Relaxed structures from a DFT study of the reaction GaCH3(g) → GaCH3* (adsorption of a growth species) on clean InN(0001)-2×2 with In adatoms

They can include metastable forms and reference structures, such as a clean host or a free molecule. Learned potentials proposed many of the starting structures, and made any amorphous part.

A slab (B3F9H9In51N48), relaxed in r2SCAN+rVV10 with the first 45 atoms held:
120
Lattice="12.2549 0 0 -6.1275 10.6131 0 0 0 27.5" pbc="T T F"
F 3.507 1.156 6
F 9.5 2.459 6
F -0.753 3.46 6
F -2.62 4.693 6
F 3.373 5.997 6
F 5.375 6.998 6
F 3.507 8.231 6
F -2.754 9.535 6
F -0.753 10.536 6
B 4.085 0 6.457
B -2.042 3.538 6.457
B 4.085 7.075 6.457
H 10.213 0 6.987
H 1.021 1.769 6.987
H 7.149 1.769 6.987
H 4.085 3.538 6.987
H 1.021 5.307 6.987
H 7.149 5.307 6.987
H -2.043 7.075 6.987
H -5.106 8.844 6.987
H 1.021 8.844 6.987
N 4.085 0 7.997
N 10.213 0 7.997
N 1.021 1.769 7.997
N 7.149 1.769 7.997
N -2.042 3.538 7.997
N 4.085 3.538 7.997
N 1.021 5.307 7.997
N 7.149 5.307 7.997
N -2.043 7.075 7.997
N 4.085 7.075 7.997
N -5.106 8.844 7.997
N 1.021 8.844 7.997
In 2.042 0 8.685
In 8.17 0 8.685
In -1.021 1.769 8.685
In 5.106 1.769 8.685
In 2.042 3.538 8.685
In 8.17 3.538 8.685
In -1.021 5.307 8.685
In 5.106 5.307 8.685
In -4.085 7.075 8.685
In 2.042 7.075 8.685
In -1.021 8.844 8.685
In 5.106 8.844 8.685
N 2.03 0.007 10.846
N -1.008 1.762 10.846
N 5.111 1.778 10.84
N 2.039 3.532 10.835
N 8.157 3.545 10.846
N -1.016 5.315 10.84
N 5.119 5.299 10.846
N 2.03 7.082 10.846
N 8.167 7.07 10.835
N -1.008 8.837 10.846
N 5.111 8.853 10.84
N 2.039 10.607 10.835
In 4.085 0.001 11.518
In 10.213 0.001 11.545
In 7.149 1.77 11.545
In -2.042 3.538 11.518
In 4.086 3.539 11.546
In 1.021 5.308 11.545
In -2.042 7.076 11.545
In 4.085 7.076 11.518
In -5.106 8.845 11.546
In 1.022 1.769 11.585
In 7.149 5.307 11.585
In 1.022 8.845 11.585
N 4.086 0.001 13.675
N 10.211 0 13.694
N 7.149 1.767 13.694
N -2.042 3.538 13.676
N 4.083 3.538 13.694
N 1.022 5.305 13.694
N -2.044 7.075 13.693
N 4.086 7.077 13.676
N -5.105 8.843 13.694
N 1.023 1.772 13.764
N 7.151 5.31 13.764
N 1.023 8.848 13.764
In 8.188 0.03 14.418
In 5.104 1.766 14.405
In 11.2 1.772 14.404
In 8.19 3.51 14.404
In 2.06 3.568 14.418
In -1.023 5.303 14.405
In 5.073 5.31 14.404
In 2.062 7.048 14.404
In -4.067 7.106 14.418
In -1.055 8.847 14.404
In 5.104 8.841 14.405
In -4.065 10.586 14.404
N 5.106 1.769 16.505
N -1.022 5.306 16.505
N 5.106 8.845 16.505
N 8.192 0.038 16.602
N 11.197 1.771 16.586
N 8.19 3.508 16.586
N 2.063 3.575 16.602
N 5.07 5.31 16.586
N 2.063 7.047 16.586
N -4.062 7.112 16.602
N -1.057 8.846 16.586
N -4.065 10.584 16.585
In 1.022 1.772 16.968
In 7.15 5.31 16.969
In 1.023 8.848 16.968
In 4.085 0 17.424
In 7.143 1.778 17.417
In -2.042 3.538 17.423
In 4.096 3.537 17.414
In 1.015 5.317 17.417
In -2.03 7.074 17.419
In 4.085 7.077 17.426
In -5.111 8.853 17.415
In 4.096 10.612 17.418
In 5.096 1.759 19.386
In -1.029 5.29 19.388
In 5.103 8.833 19.387

A slab (B3CF9GaH12In51N48), relaxed in r2SCAN+rVV10 with the first 45 atoms held:
125
Lattice="12.2549 0 0 -6.1275 10.6131 0 0 0 27.5" pbc="T T F"
F 3.507 1.156 6
F 9.5 2.459 6
F -0.753 3.46 6
F -2.62 4.693 6
F 3.373 5.997 6
F 5.375 6.998 6
F 3.507 8.231 6
F -2.754 9.535 6
F -0.753 10.536 6
B 4.085 0 6.457
B -2.042 3.538 6.457
B 4.085 7.075 6.457
H 10.213 0 6.987
H 1.021 1.769 6.987
H 7.149 1.769 6.987
H 4.085 3.538 6.987
H 1.021 5.307 6.987
H 7.149 5.307 6.987
H -2.043 7.075 6.987
H -5.106 8.844 6.987
H 1.021 8.844 6.987
N 4.085 0 7.997
N 10.213 0 7.997
N 1.021 1.769 7.997
N 7.149 1.769 7.997
N -2.042 3.538 7.997
N 4.085 3.538 7.997
N 1.021 5.307 7.997
N 7.149 5.307 7.997
N -2.043 7.075 7.997
N 4.085 7.075 7.997
N -5.106 8.844 7.997
N 1.021 8.844 7.997
In 2.042 0 8.685
In 8.17 0 8.685
In -1.021 1.769 8.685
In 5.106 1.769 8.685
In 2.042 3.538 8.685
In 8.17 3.538 8.685
In -1.021 5.307 8.685
In 5.106 5.307 8.685
In -4.085 7.075 8.685
In 2.042 7.075 8.685
In -1.021 8.844 8.685
In 5.106 8.844 8.685
N -1.006 1.758 10.847
N 5.111 1.777 10.842
N 2.038 3.532 10.836
N 8.16 3.539 10.839
N -1.018 5.319 10.841
N 5.113 5.299 10.839
N -4.085 7.075 10.826
N 2.026 7.083 10.847
N 5.115 8.854 10.841
N 2.04 10.607 10.836
N 2.031 0.004 10.854
N -1.011 8.836 10.854
In 4.086 0.003 11.525
In 7.151 1.77 11.546
In -2.041 3.538 11.514
In 4.085 3.541 11.547
In 1.02 5.306 11.547
In 4.085 7.077 11.514
In 4.085 10.612 11.547
In 1.023 1.77 11.587
In 7.151 5.31 11.555
In -2.05 7.074 11.556
In 1.022 8.846 11.587
In 7.151 8.837 11.556
N 4.089 0.008 13.697
N 7.153 1.774 13.696
N -2.039 3.54 13.665
N 4.087 3.544 13.696
N 1.022 5.299 13.698
N 7.153 5.313 13.701
N -2.066 7.068 13.708
N 4.085 7.079 13.665
N 7.154 8.821 13.708
N 4.078 10.611 13.699
N 1.026 1.776 13.773
N 1.025 8.852 13.773
In 8.186 0.041 14.431
In 5.114 1.783 14.393
In 11.194 1.774 14.395
In 8.182 3.547 14.393
In 2.07 3.572 14.43
In -1.025 5.301 14.403
In 5.109 5.322 14.393
In 2.067 7.043 14.396
In -1.057 8.832 14.386
In 5.103 8.838 14.403
In -4.077 10.576 14.387
In 8.16 7.059 14.476
N 5.121 1.794 16.535
N 8.2 3.537 16.523
N -1.012 5.303 16.509
N 5.091 5.333 16.524
N 5.099 8.851 16.509
N 8.176 0.049 16.63
N 11.204 1.75 16.578
N 2.082 3.568 16.629
N 2.042 7.04 16.578
N 8.157 7.053 16.635
N -1.057 8.835 16.58
N -4.074 10.577 16.581
In 1.018 1.772 16.967
In 1.026 8.843 16.967
In 4.085 -0.001 17.277
In 10.203 3.531 17.338
In 4.085 7.064 17.339
In 7.173 1.843 17.367
In 4.137 3.596 17.364
In 7.131 5.275 17.372
In -2.059 7.061 17.415
In 7.145 8.823 17.416
In 1.012 5.313 17.471
In 4.095 10.608 17.471
In 4.993 1.583 19.393
In -1.115 5.258 19.382
In 5.111 8.74 19.382
Ga 6.345 3.894 19.534
C 6.553 4.258 21.475
H 7.156 5.158 21.598
H 5.576 4.417 21.932
H 7.047 3.424 21.973

A slab (B3CF9GaH12In51N48), relaxed in r2SCAN+rVV10 with the first 45 atoms held:
125
Lattice="12.2549 0 0 -6.1275 10.6131 0 0 0 27.5" pbc="T T F"
F 3.507 1.156 6
F 9.5 2.459 6
F -0.753 3.46 6
F -2.62 4.693 6
F 3.373 5.997 6
F 5.375 6.998 6
F 3.507 8.231 6
F -2.754 9.535 6
F -0.753 10.536 6
B 4.085 0 6.457
B -2.042 3.538 6.457
B 4.085 7.075 6.457
H 10.213 0 6.987
H 1.021 1.769 6.987
H 7.149 1.769 6.987
H 4.085 3.538 6.987
H 1.021 5.307 6.987
H 7.149 5.307 6.987
H -2.043 7.075 6.987
H -5.106 8.844 6.987
H 1.021 8.844 6.987
N 4.085 0 7.997
N 10.213 0 7.997
N 1.021 1.769 7.997
N 7.149 1.769 7.997
N -2.042 3.538 7.997
N 4.085 3.538 7.997
N 1.021 5.307 7.997
N 7.149 5.307 7.997
N -2.043 7.075 7.997
N 4.085 7.075 7.997
N -5.106 8.844 7.997
N 1.021 8.844 7.997
In 2.042 0 8.685
In 8.17 0 8.685
In -1.021 1.769 8.685
In 5.106 1.769 8.685
In 2.042 3.538 8.685
In 8.17 3.538 8.685
In -1.021 5.307 8.685
In 5.106 5.307 8.685
In -4.085 7.075 8.685
In 2.042 7.075 8.685
In -1.021 8.844 8.685
In 5.106 8.844 8.685
N 8.169 -0.001 10.829
N -1.009 1.762 10.847
N 5.108 1.775 10.841
N 2.04 3.528 10.837
N 8.159 3.548 10.847
N -1.02 5.318 10.841
N 5.119 5.299 10.846
N 2.032 7.077 10.84
N 8.168 7.071 10.843
N -1.015 8.837 10.836
N 5.111 8.853 10.842
N 2.032 0.005 10.854
In 10.211 0.002 11.547
In 7.148 1.771 11.542
In -2.041 3.539 11.52
In 4.088 3.538 11.546
In 1.02 5.306 11.541
In 4.084 7.075 11.519
In -2.036 10.608 11.53
In 1.019 1.768 11.587
In 7.147 5.307 11.588
In -2.036 7.083 11.556
In 1.017 8.845 11.556
In 7.146 8.845 11.552
N 10.202 -0.001 13.697
N 7.148 1.769 13.685
N -2.037 3.535 13.681
N 4.089 3.541 13.698
N 1.02 5.303 13.685
N -2.028 7.092 13.708
N 4.079 7.076 13.678
N 1.016 8.846 13.702
N 7.142 8.843 13.714
N -2.024 10.599 13.69
N 1.016 1.769 13.772
N 7.144 5.309 13.773
In 8.157 0.002 14.406
In 5.109 1.766 14.404
In 11.189 1.765 14.421
In 8.192 3.504 14.397
In 2.061 3.57 14.403
In -1.021 5.305 14.401
In 5.063 5.317 14.421
In -4.054 7.098 14.396
In 2.035 7.074 14.391
In 5.086 8.842 14.393
In -4.05 10.591 14.386
In -1.004 8.848 14.469
N 8.153 0.022 16.536
N 5.099 1.779 16.509
N -1.03 5.299 16.509
N 2.032 7.051 16.521
N 5.072 8.843 16.534
N 11.185 1.749 16.62
N 2.073 3.549 16.585
N 8.205 3.522 16.58
N 5.059 5.327 16.621
N -4.061 7.102 16.588
N -0.996 8.847 16.63
N -4.058 10.586 16.578
In 1.016 1.768 16.967
In 7.145 5.3 16.968
In 7.154 1.766 17.331
In 1.027 5.312 17.309
In 7.144 8.846 17.27
In -2.023 7.089 17.422
In 4.011 7.089 17.371
In 1.051 8.839 17.382
In -2.024 10.606 17.424
In 4.008 10.598 17.37
In -2.039 3.545 17.479
In 4.087 3.53 17.475
In 5.197 1.713 19.385
In -0.923 5.375 19.38
In 5.322 8.85 19.391
Ga 2.64 8.827 19.542
C 2.256 8.815 21.491
H 1.177 8.863 21.635
H 2.637 7.898 21.942
H 2.722 9.67 21.981

A slab (B3CF9GaH12In51N48), relaxed in r2SCAN+rVV10 with the first 45 atoms held:
125
Lattice="12.2549 0 0 -6.1275 10.6131 0 0 0 27.5" pbc="T T F"
F 3.507 1.156 6
F 9.5 2.459 6
F -0.753 3.46 6
F -2.62 4.693 6
F 3.373 5.997 6
F 5.375 6.998 6
F 3.507 8.231 6
F -2.754 9.535 6
F -0.753 10.536 6
B 4.085 0 6.457
B -2.042 3.538 6.457
B 4.085 7.075 6.457
H 10.213 0 6.987
H 1.021 1.769 6.987
H 7.149 1.769 6.987
H 4.085 3.538 6.987
H 1.021 5.307 6.987
H 7.149 5.307 6.987
H -2.043 7.075 6.987
H -5.106 8.844 6.987
H 1.021 8.844 6.987
N 4.085 0 7.997
N 10.213 0 7.997
N 1.021 1.769 7.997
N 7.149 1.769 7.997
N -2.042 3.538 7.997
N 4.085 3.538 7.997
N 1.021 5.307 7.997
N 7.149 5.307 7.997
N -2.043 7.075 7.997
N 4.085 7.075 7.997
N -5.106 8.844 7.997
N 1.021 8.844 7.997
In 2.042 0 8.685
In 8.17 0 8.685
In -1.021 1.769 8.685
In 5.106 1.769 8.685
In 2.042 3.538 8.685
In 8.17 3.538 8.685
In -1.021 5.307 8.685
In 5.106 5.307 8.685
In -4.085 7.075 8.685
In 2.042 7.075 8.685
In -1.021 8.844 8.685
In 5.106 8.844 8.685
N 2.031 0.007 10.847
N 5.115 1.776 10.841
N 2.035 3.531 10.837
N 8.161 3.539 10.836
N -1.017 5.311 10.841
N 5.113 5.299 10.839
N -4.085 7.074 10.829
N 2.029 7.082 10.846
N -1.006 8.84 10.847
N 5.111 8.853 10.842
N 2.04 10.609 10.843
N -1.011 1.763 10.854
In 4.085 0.002 11.52
In 4.085 3.537 11.54
In 10.205 3.54 11.53
In 1.02 5.309 11.547
In -2.04 7.076 11.542
In 4.085 7.074 11.519
In -5.104 8.844 11.547
In 1.022 1.766 11.587
In 7.152 1.778 11.556
In 7.151 5.303 11.555
In 1.023 8.843 11.588
In 4.087 10.612 11.552
N 4.081 0.004 13.681
N 7.155 1.79 13.708
N 4.082 3.534 13.684
N 10.191 3.546 13.691
N 1.022 5.311 13.698
N 7.153 5.303 13.701
N -2.041 7.074 13.685
N 4.088 7.072 13.677
N -5.102 8.835 13.697
N 4.087 10.606 13.715
N 1.023 1.764 13.772
N 1.025 8.842 13.774
In 8.174 0.038 14.398
In 5.105 1.769 14.401
In 11.196 1.788 14.387
In 2.061 3.57 14.403
In -1.025 5.307 14.404
In 5.108 5.3 14.389
In 2.073 7.043 14.422
In -4.077 7.065 14.405
In -1.062 8.846 14.398
In 5.114 8.826 14.392
In -4.066 10.573 14.42
In 8.164 3.554 14.469
N 5.104 1.758 16.509
N -1.01 5.305 16.51
N 5.089 5.286 16.517
N -4.056 7.071 16.534
N 5.122 8.814 16.534
N 8.18 0.034 16.59
N 11.195 1.777 16.581
N 2.036 3.569 16.585
N 8.16 3.561 16.63
N 2.083 7.045 16.622
N -1.054 8.868 16.581
N -4.078 10.562 16.62
In 1.022 1.764 16.966
In 1.016 8.838 16.968
In 4.087 3.546 17.306
In -2.048 7.079 17.332
In 4.087 10.607 17.273
In 7.151 1.794 17.425
In 10.195 3.55 17.426
In 7.128 5.33 17.38
In 4.133 7.018 17.371
In 7.175 8.77 17.364
In 4.089 0.008 17.48
In 1.013 5.304 17.475
In 5.114 1.894 19.381
In -1.115 5.358 19.385
In 5.017 9.036 19.393
Ga 6.299 6.683 19.539
C 6.513 6.312 21.477
H 6.816 5.272 21.595
H 7.295 6.957 21.881
H 5.59 6.484 22.029

A slab (B3CF9GaH12In51N48), relaxed in r2SCAN+rVV10 with the first 45 atoms held:
125
Lattice="12.2549 0 0 -6.1275 10.6131 0 0 0 27.5" pbc="T T F"
F 3.507 1.156 6
F 9.5 2.459 6
F -0.753 3.46 6
F -2.62 4.693 6
F 3.373 5.997 6
F 5.375 6.998 6
F 3.507 8.231 6
F -2.754 9.535 6
F -0.753 10.536 6
B 4.085 0 6.457
B -2.042 3.538 6.457
B 4.085 7.075 6.457
H 10.213 0 6.987
H 1.021 1.769 6.987
H 7.149 1.769 6.987
H 4.085 3.538 6.987
H 1.021 5.307 6.987
H 7.149 5.307 6.987
H -2.043 7.075 6.987
H -5.106 8.844 6.987
H 1.021 8.844 6.987
N 4.085 0 7.997
N 10.213 0 7.997
N 1.021 1.769 7.997
N 7.149 1.769 7.997
N -2.042 3.538 7.997
N 4.085 3.538 7.997
N 1.021 5.307 7.997
N 7.149 5.307 7.997
N -2.043 7.075 7.997
N 4.085 7.075 7.997
N -5.106 8.844 7.997
N 1.021 8.844 7.997
In 2.042 0 8.685
In 8.17 0 8.685
In -1.021 1.769 8.685
In 5.106 1.769 8.685
In 2.042 3.538 8.685
In 8.17 3.538 8.685
In -1.021 5.307 8.685
In 5.106 5.307 8.685
In -4.085 7.075 8.685
In 2.042 7.075 8.685
In -1.021 8.844 8.685
In 5.106 8.844 8.685
N 2.028 0.012 10.848
N -1.015 1.765 10.85
N 5.113 1.782 10.838
N 2.04 3.538 10.839
N 8.158 3.538 10.85
N -1.014 5.312 10.838
N 5.112 5.297 10.85
N 2.036 7.079 10.849
N 8.163 7.066 10.838
N -1.004 8.839 10.848
N 5.106 8.854 10.838
N 2.044 10.612 10.839
In 4.088 0.006 11.508
In -2.044 3.543 11.525
In -2.039 7.073 11.531
In 4.09 7.078 11.526
In 7.143 8.847 11.532
In 10.218 0 11.552
In 1.016 1.778 11.578
In 7.145 1.767 11.553
In 4.084 3.534 11.553
In 1.019 5.311 11.551
In 7.143 5.296 11.577
In 1.032 8.844 11.576
N 4.09 0.011 13.667
N 7.136 1.757 13.712
N 4.079 3.521 13.712
N -2.045 3.555 13.693
N 1.01 5.317 13.708
N -2.04 7.071 13.681
N 4.101 7.083 13.694
N 7.142 8.846 13.682
N 4.099 10.609 13.71
N 1.01 1.79 13.761
N 7.136 5.286 13.76
N 1.045 8.846 13.758
In 8.2 0.029 14.413
In 5.098 1.756 14.443
In 11.192 1.785 14.407
In 8.185 3.497 14.405
In 2.051 3.579 14.416
In -1.029 5.318 14.433
In 5.062 5.298 14.405
In 2.076 7.047 14.405
In -4.077 7.093 14.354
In 5.119 8.843 14.438
In -1.041 8.851 14.351
In -4.071 10.598 14.355
N 2.048 0 16.518
N 8.166 7.073 16.512
N -1.023 8.851 16.512
N 8.238 0.019 16.606
N 5.081 1.726 16.588
N 11.18 1.82 16.603
N 8.161 3.47 16.602
N 2.023 3.606 16.609
N 5.05 5.263 16.601
N -1.049 5.356 16.576
N 2.11 7.053 16.601
N 5.162 8.847 16.581
In 1.011 1.783 16.925
In 7.136 5.287 16.915
In 1.04 8.844 16.923
In 10.266 0.028 17.441
In 7.15 1.711 17.436
In 4.033 3.508 17.44
In 10.171 3.579 17.447
In 1.013 5.367 17.442
In -2.073 7.129 17.361
In 4.137 7.056 17.442
In -5.044 8.844 17.375
In -2.071 10.561 17.399
Ga -3.065 8.801 19.412
In 5.125 1.792 19.488
In -1.017 5.315 19.499
In 5.088 8.848 19.493
C -3.05 8.799 21.38
H -2.027 8.713 21.744
H -3.631 7.953 21.75
H -3.487 9.723 21.758

A slab (B3CF9GaH12In51N48), relaxed in r2SCAN+rVV10 with the first 45 atoms held:
125
Lattice="12.2549 0 0 -6.1275 10.6131 0 0 0 27.5" pbc="T T F"
F 3.507 1.156 6
F 9.5 2.459 6
F -0.753 3.46 6
F -2.62 4.693 6
F 3.373 5.997 6
F 5.375 6.998 6
F 3.507 8.231 6
F -2.754 9.535 6
F -0.753 10.536 6
B 4.085 0 6.457
B -2.042 3.538 6.457
B 4.085 7.075 6.457
H 10.213 0 6.987
H 1.021 1.769 6.987
H 7.149 1.769 6.987
H 4.085 3.538 6.987
H 1.021 5.307 6.987
H 7.149 5.307 6.987
H -2.043 7.075 6.987
H -5.106 8.844 6.987
H 1.021 8.844 6.987
N 4.085 0 7.997
N 10.213 0 7.997
N 1.021 1.769 7.997
N 7.149 1.769 7.997
N -2.042 3.538 7.997
N 4.085 3.538 7.997
N 1.021 5.307 7.997
N 7.149 5.307 7.997
N -2.043 7.075 7.997
N 4.085 7.075 7.997
N -5.106 8.844 7.997
N 1.021 8.844 7.997
In 2.042 0 8.685
In 8.17 0 8.685
In -1.021 1.769 8.685
In 5.106 1.769 8.685
In 2.042 3.538 8.685
In 8.17 3.538 8.685
In -1.021 5.307 8.685
In 5.106 5.307 8.685
In -4.085 7.075 8.685
In 2.042 7.075 8.685
In -1.021 8.844 8.685
In 5.106 8.844 8.685
N 2.026 0.009 10.847
N -1.009 1.76 10.849
N 5.111 1.777 10.841
N 2.037 3.532 10.834
N 8.159 3.547 10.844
N -1.013 5.314 10.841
N 5.12 5.302 10.844
N 2.029 7.081 10.849
N 8.167 7.071 10.835
N -1.005 8.834 10.847
N 5.109 8.855 10.841
N 2.04 10.605 10.834
In 7.153 1.77 11.538
In -2.041 3.539 11.518
In 4.083 3.542 11.538
In -2.041 7.074 11.544
In 4.085 7.077 11.518
In 7.146 8.844 11.544
In -2.044 10.61 11.512
In 10.21 0.001 11.552
In 1.021 1.773 11.59
In 1.023 5.305 11.552
In 7.15 5.308 11.583
In 1.025 8.846 11.59
N 10.2 0.001 13.704
N 7.156 1.771 13.684
N -2.042 3.541 13.674
N 4.083 3.545 13.683
N 1.028 5.296 13.704
N -2.043 7.068 13.693
N 4.088 7.077 13.674
N 7.143 8.84 13.693
N -2.047 10.605 13.67
N 1.023 1.779 13.776
N 7.152 5.312 13.761
N 1.029 8.851 13.776
In 8.179 0.043 14.437
In 5.106 1.768 14.37
In 11.193 1.775 14.403
In 8.19 3.513 14.402
In 2.075 3.567 14.437
In -1.019 5.3 14.411
In 5.075 5.312 14.402
In 2.068 7.044 14.403
In -4.067 7.106 14.417
In -1.054 8.839 14.392
In 5.1 8.843 14.411
In -4.073 10.582 14.392
N 5.099 1.757 16.481
N -1.007 5.294 16.511
N 5.089 8.851 16.511
N 8.151 0.06 16.637
N 11.191 1.769 16.584
N 8.186 3.499 16.582
N 2.104 3.551 16.637
N 5.065 5.301 16.582
N 2.065 7.039 16.584
N -4.066 7.108 16.598
N -1.061 8.831 16.581
N -4.076 10.572 16.581
In 1.011 1.765 16.959
In 7.149 5.307 16.969
In 1.023 8.833 16.96
In 4.093 0.013 17.295
In 10.201 0.008 17.436
In 7.076 1.792 17.432
In 4.141 3.486 17.432
In 10.208 3.54 17.423
In 1.034 5.301 17.435
In -2.038 7.057 17.437
In 4.089 7.073 17.423
In 7.131 8.839 17.436
In -1 5.289 19.38
In 5.082 8.853 19.38
Ga 6.022 3.355 19.526
In 4.762 1.171 19.827
H 7.998 4.95 20.017
H 6.464 5.872 19.952
C 6.935 4.938 20.273
H 6.852 4.884 21.361
